Relaxed structures from a DFT study of Cl on O's site in amorphous In-Ga-Zn oxide (In:Ga:Zn = 2:2:1)

They can include metastable forms and reference structures, such as a clean host or a free molecule. Learned potentials proposed many of the starting structures, and made any amorphous part.

A periodic cell (ClGa28In28O97Zn14, charge +1), relaxed in r2SCAN:
168
Lattice="12.9777 0 0 0 12.9777 0 0 0 12.9777" pbc="T T T"
O 5.19 5.635 0.012
O 7.754 7.808 0.03
Ga 6.135 11.079 0.345
Zn 4.86 3.595 0.375
Zn 2.109 2.407 0.536
In 3.308 6.481 0.459
O 5.957 12.9 0.455
In 10.845 5.272 0.603
In 12.568 10.167 0.597
Ga 9.533 7.981 0.657
O 9.397 3.834 0.756
O 1.734 10.039 0.871
O 9.06 0.856 1.122
O 3.323 1.013 1.075
O 10.188 9.702 1.075
O 12.696 12.319 1.099
O 4.646 10.205 1.157
O 7.81 11.005 1.16
In 6.449 6.719 1.276
Ga 0.553 6.734 1.568
O 12.584 8.28 1.723
O 12.388 5.358 1.984
O 9.804 6.674 1.963
In 7.249 0.24 2.136
O 4.634 7.403 2.071
O 1.632 3.172 2.25
O 4.635 3.621 2.318
O 2.168 6.188 2.254
In 9.594 2.491 2.393
O 7.085 5.214 2.53
O 11.672 2.525 2.593
Zn 3.788 0.131 2.651
Ga 4.512 9.151 2.712
Ga 1.841 10.287 2.732
Zn 9.176 10.565 2.735
Ga 0.006 3.826 2.771
O 7.503 2.237 2.928
Cl 7.454 8.413 2.919
Ga 12.399 12.355 2.942
Ga 6.303 3.646 3.084
O 0.043 10.556 3.071
Ga 3.122 3.248 3.334
O 10.674 11.938 3.295
O 2.771 8.847 3.383
In 11.654 8.956 3.445
O 5.571 12.94 3.39
O 2.798 11.647 3.502
In 8.808 5.869 3.551
O 8.073 11.904 3.757
In 3.189 6.636 3.958
O 9.384 3.988 4.13
O 9.832 9.345 4.146
O 0.151 0.521 4.174
O 3.405 1.604 4.172
O 5.254 9.762 4.252
O 9.827 1.363 4.485
O 12.923 3.949 4.606
In 11.803 2.03 4.727
O 2.941 4.501 4.665
Zn 6.49 11.309 4.724
Ga 9.574 12.532 4.676
O 6.09 3.383 4.922
O 12.4 7.886 5.038
Zn 1.809 0.922 5.085
In 5.29 1.148 5.14
O 4.977 6.612 5.054
In 8.229 2.584 5.269
In 6.517 8.007 5.286
O 8.108 6.534 5.375
In 3.557 10.956 5.362
O 2.354 7.13 5.804
O 7.267 0.887 5.865
Zn 5.219 4.856 5.911
Zn 9.262 9.893 5.919
Ga 0.998 8.292 5.977
O 1.468 10.037 6.027
O 7.301 9.794 6.086
O 5.272 12.077 6.08
Ga 12.282 4.534 6.253
O 9.769 11.735 6.304
Ga 2.303 3.986 6.397
O 2.362 12.529 6.376
O 11.634 2.859 6.625
O 10.906 5.741 6.573
Ga 11.464 7.49 6.636
O 1.715 2.228 6.667
O 4.097 9.543 6.808
In 8.771 5.244 6.866
Zn 3.936 7.448 6.884
O 12.082 12.913 7.031
O 10.094 8.58 7.124
In 0.605 11.591 7.106
O 8.778 3.248 7.18
O 0.862 4.949 7.16
O 4.851 1.584 7.273
O 3.842 4.453 7.268
O 5.854 7.699 7.404
O 0.069 7.79 7.55
O 6.481 4.881 7.582
In 6.589 0.331 7.762
In 6.005 9.859 7.806
Ga 10.388 12.609 7.919
In 3.011 0.883 7.973
In 12.62 1.787 8.09
In 2.815 9.783 8.406
O 8.575 0.035 8.479
In 5.244 3.314 8.486
O 8.37 6.477 8.535
Ga 6.477 6.435 8.559
Ga 9.17 8.205 8.632
In 1.193 6.394 8.677
O 2.922 7.607 8.723
O 0.973 10.54 8.91
O 1.183 0.58 9.019
O 10.79 1.193 8.976
O 6.322 11.615 8.997
O 3.43 11.938 9.008
In 8.988 2.271 9.077
O 7.784 9.32 9.072
O 6.797 1.996 9.28
O 10.494 11.197 9.254
O 4.611 9.619 9.549
O 3.222 2.492 9.623
O 12.943 3.046 9.762
In 8.361 11.36 9.833
O 10.138 3.908 9.958
O 10.129 7.503 9.99
O 4.946 4.618 10.104
Zn 9.424 5.665 10.225
O 1.93 5.193 10.308
O 12.829 6.782 10.325
O 6.047 7.151 10.259
Zn 4.124 7.866 10.308
Ga 4.836 11.403 10.29
In 1.731 11.955 10.311
Zn 1.47 2.048 10.402
Ga 3.309 4.033 10.665
Ga 11.423 11.141 10.807
O 4.921 0.216 10.922
Ga 11.52 3.111 10.903
Ga 11.554 7.862 11.054
In 7.188 8.716 11.161
Zn 6.162 5.42 11.312
O 12.937 12.063 11.307
In 6.692 1.122 11.391
O 8.687 2.092 11.355
O 8.931 9.86 11.38
O 8.032 5.169 11.507
Ga 0.544 5.515 11.484
O 12.03 9.553 11.598
O 6.019 10.404 11.632
O 8.18 12.537 11.593
O 3.256 11.27 11.677
O 11.288 1.604 12.068
O 12.161 4.433 12.107
O 1.207 1.385 12.171
O 3.599 8.161 12.154
Ga 9.612 0.716 12.319
O 10.567 11.962 12.311
Ga 8.182 3.571 12.377
O 3.127 3.834 12.503
O 10.76 7.092 12.546
Zn 4.047 0.179 12.601
Ga 12.666 0.44 12.573
O 6.47 2.869 12.635
O 1.245 6.517 12.845
Ga 3.274 9.839 12.836
Ga 9.131 10.919 12.848

A periodic cell (ClGa28In28O97Zn14, charge +1), relaxed in HSE06:
168
Lattice="12.9777 0 0 0 12.9777 0 0 0 12.9777" pbc="T T T"
O 5.155 5.655 0.009
O 7.751 7.796 0.025
Ga 6.15 11.083 0.339
Zn 4.847 3.608 0.365
Zn 2.106 2.364 0.54
In 3.32 6.566 0.489
O 5.96 12.892 0.481
In 10.852 5.261 0.606
In 12.594 10.15 0.59
O 9.402 3.834 0.734
Ga 9.528 7.957 0.668
O 1.743 10.051 0.886
O 9.053 0.861 1.121
O 3.284 0.95 1.085
O 10.179 9.677 1.07
O 12.671 12.285 1.091
O 4.653 10.221 1.16
O 7.82 10.998 1.15
In 6.448 6.713 1.264
Ga 0.558 6.746 1.571
O 12.6 8.301 1.747
O 12.404 5.363 1.965
O 9.787 6.638 1.955
O 4.662 7.435 2.048
In 7.251 0.248 2.139
O 1.634 3.18 2.249
O 4.638 3.6 2.313
O 2.181 6.241 2.264
In 9.582 2.499 2.374
O 7.072 5.21 2.51
O 11.653 2.556 2.583
Zn 3.805 0.131 2.673
Ga 4.529 9.168 2.716
Ga 1.861 10.291 2.748
Zn 9.177 10.56 2.737
Ga 0.009 3.833 2.764
O 7.505 2.239 2.909
Cl 7.469 8.389 2.921
Ga 12.407 12.352 2.942
Ga 6.304 3.638 3.074
O 0.075 10.571 3.113
Ga 3.123 3.251 3.332
O 10.688 11.929 3.298
O 2.794 8.849 3.376
O 5.59 12.967 3.405
In 8.783 5.856 3.539
In 11.684 8.996 3.472
O 2.828 11.632 3.53
O 8.082 11.913 3.748
In 3.177 6.646 3.982
O 9.357 3.982 4.106
O 9.851 9.344 4.137
O 0.143 0.551 4.152
O 3.413 1.615 4.18
O 5.279 9.758 4.253
O 9.83 1.365 4.484
O 12.898 3.964 4.593
In 11.792 2.053 4.701
O 2.928 4.51 4.654
Zn 6.492 11.321 4.718
Ga 9.585 12.534 4.663
O 6.104 3.392 4.91
O 4.975 6.63 5.047
Zn 1.805 0.929 5.09
O 12.406 7.925 5.062
In 5.292 1.162 5.15
In 8.235 2.587 5.265
In 6.518 8.015 5.28
O 8.1 6.522 5.362
In 3.571 10.979 5.39
O 2.355 7.155 5.809
O 7.256 0.919 5.877
Zn 5.247 4.873 5.904
Zn 9.268 9.883 5.916
Ga 0.996 8.303 6.013
O 7.304 9.781 6.097
O 1.487 10.036 6.092
O 5.277 12.096 6.071
Ga 12.305 4.526 6.261
O 9.765 11.733 6.286
Ga 2.321 3.986 6.397
O 2.359 12.535 6.386
O 11.678 2.842 6.613
O 10.922 5.734 6.564
Ga 11.466 7.483 6.64
O 1.742 2.235 6.656
O 4.115 9.566 6.82
In 8.785 5.262 6.857
Zn 3.934 7.472 6.89
O 10.097 8.568 7.133
In 0.627 11.598 7.146
O 12.078 12.87 7.063
O 8.791 3.274 7.162
O 3.869 4.441 7.247
O 0.884 4.957 7.159
O 4.853 1.578 7.287
O 5.856 7.702 7.399
O 6.488 4.892 7.591
O 0.064 7.765 7.563
In 6.585 0.324 7.756
In 6.021 9.847 7.815
Ga 10.363 12.58 7.912
In 3.001 0.901 7.975
In 12.582 1.75 8.1
In 2.829 9.794 8.408
O 8.553 0.002 8.468
In 5.259 3.318 8.467
O 8.382 6.484 8.524
Ga 6.493 6.451 8.552
Ga 9.18 8.212 8.647
In 1.196 6.392 8.694
O 2.911 7.617 8.725
O 10.744 1.182 8.937
O 0.998 10.532 8.928
O 1.169 0.56 9.002
O 6.314 11.607 8.985
O 3.422 11.954 9.019
In 8.981 2.28 9.056
O 7.785 9.311 9.086
O 6.812 2.002 9.257
O 10.472 11.189 9.265
O 4.608 9.63 9.548
O 3.186 2.474 9.604
O 12.907 3.005 9.756
In 8.344 11.368 9.845
O 10.127 3.897 9.963
O 10.14 7.494 9.995
O 4.938 4.577 10.1
Zn 9.407 5.657 10.221
O 1.92 5.168 10.307
O 12.853 6.794 10.349
O 6.045 7.152 10.253
Zn 4.121 7.884 10.31
Ga 4.834 11.416 10.28
In 1.726 11.955 10.313
Zn 1.443 2.029 10.401
Ga 3.301 3.999 10.652
Ga 11.408 11.131 10.811
O 4.944 0.213 10.936
Ga 11.507 3.107 10.913
Ga 11.555 7.851 11.066
In 7.177 8.719 11.168
O 8.68 2.098 11.347
Zn 6.133 5.415 11.306
O 12.926 12.047 11.294
In 6.694 1.146 11.365
O 8.906 9.869 11.378
O 8.009 5.166 11.493
Ga 0.558 5.515 11.498
O 12.013 9.547 11.614
O 6.007 10.394 11.637
O 8.155 12.559 11.575
O 3.246 11.288 11.677
O 11.269 1.586 12.058
O 12.158 4.439 12.097
O 1.169 1.369 12.171
O 3.578 8.197 12.152
Ga 9.585 0.712 12.314
O 10.543 11.96 12.298
Ga 8.177 3.574 12.364
O 3.131 3.739 12.467
Zn 4.064 0.158 12.618
Ga 12.639 0.415 12.563
O 6.465 2.881 12.613
O 10.765 7.081 12.559
Ga 3.282 9.872 12.844
O 1.268 6.504 12.86
Ga 9.151 10.884 12.86

A periodic cell (ClGa28In28O97Zn14, charge -1), relaxed in r2SCAN:
168
Lattice="12.9777 0 0 0 12.9777 0 0 0 12.9777" pbc="T T T"
O 7.671 7.891 0.04
O 5.301 5.65 0.162
Ga 6.105 11.073 0.327
Zn 4.912 3.601 0.432
O 5.941 12.899 0.415
Zn 2.129 2.492 0.547
In 10.829 5.304 0.519
In 3.359 6.437 0.502
Ga 9.49 8.012 0.508
O 9.446 3.786 0.716
In 12.49 10.116 0.682
O 1.688 9.965 0.878
O 3.356 1.087 1.041
O 10.168 9.706 1.007
O 12.756 12.337 1.033
O 8.969 0.893 1.054
O 4.611 10.201 1.098
O 7.788 10.998 1.121
In 6.536 6.783 1.438
Ga 0.569 6.704 1.598
O 9.629 6.622 1.725
O 12.482 8.173 1.681
O 12.356 5.336 1.956
In 7.18 0.303 2.128
O 4.655 7.439 2.146
O 1.638 3.217 2.275
O 2.195 6.202 2.299
In 9.605 2.443 2.378
O 4.668 3.679 2.371
Zn 3.688 0.156 2.647
O 11.694 2.482 2.572
Zn 9.201 10.738 2.604
Ga 4.474 9.211 2.702
Ga 12.955 3.824 2.784
O 7.15 5.317 2.763
Ga 1.732 10.276 2.751
O 7.497 2.284 2.907
O 12.875 10.506 2.94
Ga 12.376 12.34 2.869
O 10.581 12.282 3.03
Cl 7.496 8.434 3.136
Ga 6.343 3.711 3.156
O 5.49 0.09 3.33
Ga 3.133 3.279 3.362
In 11.363 8.593 3.389
O 2.746 8.886 3.405
O 2.635 11.706 3.491
In 9.066 5.855 3.566
O 8.022 11.989 3.73
In 3.261 6.677 3.985
O 9.434 3.914 4.082
O 9.996 9.891 4.12
O 5.141 10.082 4.1
O 0.119 0.449 4.178
O 3.37 1.625 4.186
O 9.816 1.36 4.542
O 10.283 7.14 4.529
O 12.88 3.936 4.62
Ga 9.6 12.504 4.607
In 11.797 1.99 4.704
O 2.969 4.512 4.709
Zn 6.56 11.223 4.745
O 12.626 7.971 4.883
Zn 1.785 0.869 5.05
O 6.086 3.378 4.968
In 5.307 1.162 5.123
O 5.063 6.59 5.119
In 8.27 2.604 5.315
In 3.594 10.969 5.31
In 6.953 7.499 5.567
O 2.424 7.11 5.838
O 7.261 0.938 5.886
Zn 9.267 9.888 5.886
Zn 5.147 4.8 5.973
Ga 1.024 8.245 6.008
O 7.301 9.602 6.029
O 5.34 12.082 6.076
Ga 11.322 7.364 6.187
O 1.602 9.967 6.183
Ga 12.233 4.47 6.308
O 9.729 11.771 6.281
Ga 2.275 3.946 6.412
O 2.36 12.49 6.351
O 11.64 2.765 6.62
O 1.699 2.176 6.655
In 8.691 5.341 6.777
O 10.89 5.633 6.752
O 4.183 9.537 6.764
Zn 4.017 7.471 6.853
O 10.067 8.512 7.014
In 0.599 11.523 7.086
O 12.098 12.851 7.065
O 8.776 3.332 7.203
O 0.841 4.876 7.178
O 4.834 1.564 7.279
O 3.796 4.372 7.324
O 12.905 7.659 7.399
O 5.876 7.619 7.517
In 6.571 0.297 7.739
O 6.409 4.824 7.664
In 6.045 9.795 7.761
In 3.013 0.84 7.929
Ga 10.364 12.605 7.894
In 12.635 1.733 8.095
In 2.827 9.772 8.318
O 8.555 0.025 8.475
In 5.201 3.268 8.561
In 1.122 6.424 8.606
O 8.337 6.438 8.601
Ga 9.207 8.16 8.557
Ga 6.439 6.334 8.691
O 2.883 7.613 8.699
O 10.77 1.184 8.944
O 0.977 10.512 8.915
O 1.244 0.599 9.033
In 8.979 2.289 9.048
O 7.82 9.292 9.034
O 6.325 11.565 8.964
O 3.436 11.905 8.973
O 10.492 11.201 9.247
O 6.779 1.961 9.287
O 4.602 9.589 9.53
O 3.283 2.528 9.709
O 12.947 3.016 9.742
In 8.364 11.326 9.791
O 10.188 7.505 9.914
O 10.137 3.893 9.986
O 4.984 4.663 10.164
Zn 9.451 5.671 10.19
O 1.92 5.203 10.273
O 12.913 6.889 10.339
O 6.005 7.145 10.34
Zn 4.062 7.859 10.297
Ga 4.837 11.368 10.253
In 1.734 11.918 10.284
Zn 1.509 2.076 10.393
Ga 3.325 4.106 10.703
Ga 11.44 11.193 10.799
O 4.908 0.181 10.897
Ga 11.543 3.125 10.897
Ga 11.576 7.938 10.99
In 7.149 8.725 11.126
O 12.913 12.209 11.191
O 8.669 2.063 11.314
In 6.683 1.092 11.38
Zn 6.188 5.449 11.43
O 8.926 9.82 11.36
O 8.07 5.168 11.516
Ga 0.576 5.582 11.474
O 12.055 9.615 11.593
O 6.018 10.427 11.599
O 8.182 12.498 11.566
O 3.22 11.251 11.674
O 11.284 1.633 12.069
O 12.181 4.484 12.056
O 1.195 1.506 12.189
O 3.59 8.123 12.166
Ga 9.615 0.724 12.292
O 10.557 11.981 12.298
Ga 8.208 3.548 12.355
O 10.752 7.128 12.439
Zn 4.028 0.172 12.581
Ga 12.691 0.489 12.556
O 6.479 2.865 12.612
O 3.176 3.969 12.564
Ga 3.213 9.805 12.829
Ga 9.083 10.952 12.775
O 1.292 6.481 12.886

A periodic cell (ClGa28In28O97Zn14, charge -1), relaxed in HSE06:
168
Lattice="12.9777 0 0 0 12.9777 0 0 0 12.9777" pbc="T T T"
O 7.676 7.869 0.04
O 5.259 5.672 0.149
Ga 6.122 11.08 0.323
Zn 4.897 3.612 0.418
O 5.954 12.897 0.436
Zn 2.127 2.443 0.547
In 10.845 5.307 0.528
In 3.376 6.535 0.527
Ga 9.492 8.003 0.513
O 9.448 3.81 0.698
In 12.498 10.11 0.705
O 1.692 9.985 0.885
O 10.174 9.697 0.99
O 12.709 12.327 1.029
O 8.98 0.897 1.066
O 3.315 1.016 1.052
O 4.616 10.223 1.099
O 7.8 10.984 1.114
In 6.523 6.781 1.422
Ga 0.589 6.698 1.59
O 12.505 8.167 1.7
O 9.681 6.641 1.752
O 12.387 5.328 1.934
In 7.183 0.315 2.13
O 4.673 7.473 2.125
O 1.641 3.212 2.274
O 2.219 6.237 2.301
In 9.587 2.474 2.364
O 4.673 3.665 2.363
O 11.666 2.512 2.574
Zn 9.223 10.748 2.609
Zn 3.705 0.15 2.673
O 7.149 5.315 2.723
Ga 4.476 9.235 2.702
Ga 12.961 3.82 2.782
Ga 1.74 10.283 2.761
O 7.494 2.291 2.872
O 12.893 10.517 2.932
Ga 12.377 12.336 2.877
Ga 6.348 3.71 3.14
Cl 7.487 8.394 3.146
O 10.591 12.261 3.08
O 5.51 0.111 3.346
Ga 3.138 3.281 3.356
In 11.345 8.513 3.386
O 2.754 8.883 3.383
O 2.652 11.693 3.521
In 9.04 5.864 3.561
O 8.025 11.998 3.723
In 3.255 6.684 4.001
O 9.382 3.925 4.064
O 9.972 9.803 4.077
O 5.137 10.087 4.107
O 0.118 0.48 4.159
O 3.385 1.637 4.193
O 9.811 1.384 4.549
O 10.324 7.059 4.54
O 12.856 3.946 4.611
Ga 9.579 12.538 4.616
In 11.789 2.005 4.686
O 2.956 4.522 4.691
Zn 6.557 11.232 4.735
O 12.596 8.045 4.931
O 6.105 3.389 4.952
Zn 1.789 0.877 5.056
In 5.313 1.174 5.132
O 5.06 6.603 5.118
In 8.268 2.623 5.323
In 3.61 10.989 5.332
In 6.946 7.503 5.578
O 2.42 7.144 5.827
O 7.26 0.969 5.897
Zn 9.28 9.874 5.859
Zn 5.183 4.813 5.972
Ga 1.016 8.265 6.034
O 7.305 9.587 6.037
O 5.35 12.102 6.069
Ga 11.33 7.358 6.212
O 1.613 9.975 6.226
Ga 12.261 4.46 6.321
O 9.725 11.76 6.26
Ga 2.297 3.947 6.406
O 2.364 12.498 6.363
O 1.732 2.184 6.641
O 11.686 2.748 6.611
In 8.728 5.364 6.776
O 10.916 5.621 6.774
O 4.195 9.562 6.782
Zn 4.009 7.497 6.854
O 10.065 8.502 7.017
In 0.625 11.535 7.119
O 12.088 12.806 7.097
O 8.786 3.36 7.195
O 0.869 4.886 7.173
O 4.842 1.556 7.29
O 3.826 4.36 7.299
O 12.917 7.641 7.416
O 5.875 7.625 7.515
In 6.569 0.29 7.734
O 6.417 4.833 7.679
In 6.058 9.79 7.767
In 3.005 0.869 7.934
Ga 10.338 12.568 7.89
In 12.588 1.694 8.11
In 2.838 9.784 8.327
In 5.216 3.27 8.544
O 8.532 12.956 8.461
In 1.13 6.421 8.62
O 8.351 6.453 8.592
Ga 9.216 8.175 8.569
Ga 6.46 6.351 8.681
O 2.876 7.623 8.7
O 10.715 1.173 8.904
O 1 10.509 8.93
O 1.222 0.582 9.009
In 8.969 2.304 9.037
O 7.817 9.287 9.048
O 6.315 11.557 8.954
O 3.428 11.929 8.987
O 6.798 1.964 9.27
O 10.473 11.188 9.263
O 4.594 9.604 9.533
O 3.249 2.504 9.662
O 12.909 2.979 9.736
In 8.346 11.328 9.806
O 10.207 7.506 9.91
O 10.122 3.887 9.998
O 4.971 4.62 10.16
Zn 9.444 5.674 10.191
Ga 4.836 11.385 10.245
O 1.912 5.174 10.265
O 6.004 7.144 10.332
Zn 4.061 7.877 10.296
In 1.728 11.925 10.283
Zn 1.48 2.057 10.384
O 12.936 6.895 10.361
Ga 3.314 4.062 10.682
Ga 11.431 11.177 10.806
O 4.936 0.182 10.913
Ga 11.53 3.127 10.909
Ga 11.584 7.928 11.001
In 7.137 8.724 11.136
O 12.904 12.193 11.181
O 8.664 2.066 11.317
In 6.689 1.111 11.371
Zn 6.159 5.436 11.418
O 8.898 9.822 11.36
O 8.046 5.168 11.497
Ga 0.593 5.575 11.479
O 12.042 9.607 11.617
O 6.008 10.418 11.604
O 8.164 12.509 11.562
O 3.211 11.277 11.673
O 12.18 4.495 12.048
O 11.27 1.624 12.061
O 1.167 1.484 12.18
O 3.572 8.167 12.163
Ga 9.598 0.722 12.296
Ga 8.207 3.558 12.34
O 10.536 11.983 12.281
O 10.741 7.112 12.437
Ga 12.669 0.47 12.546
O 3.177 3.854 12.518
Zn 4.042 0.147 12.595
O 6.48 2.881 12.597
Ga 3.214 9.846 12.834
Ga 9.094 10.933 12.78
O 1.327 6.458 12.891
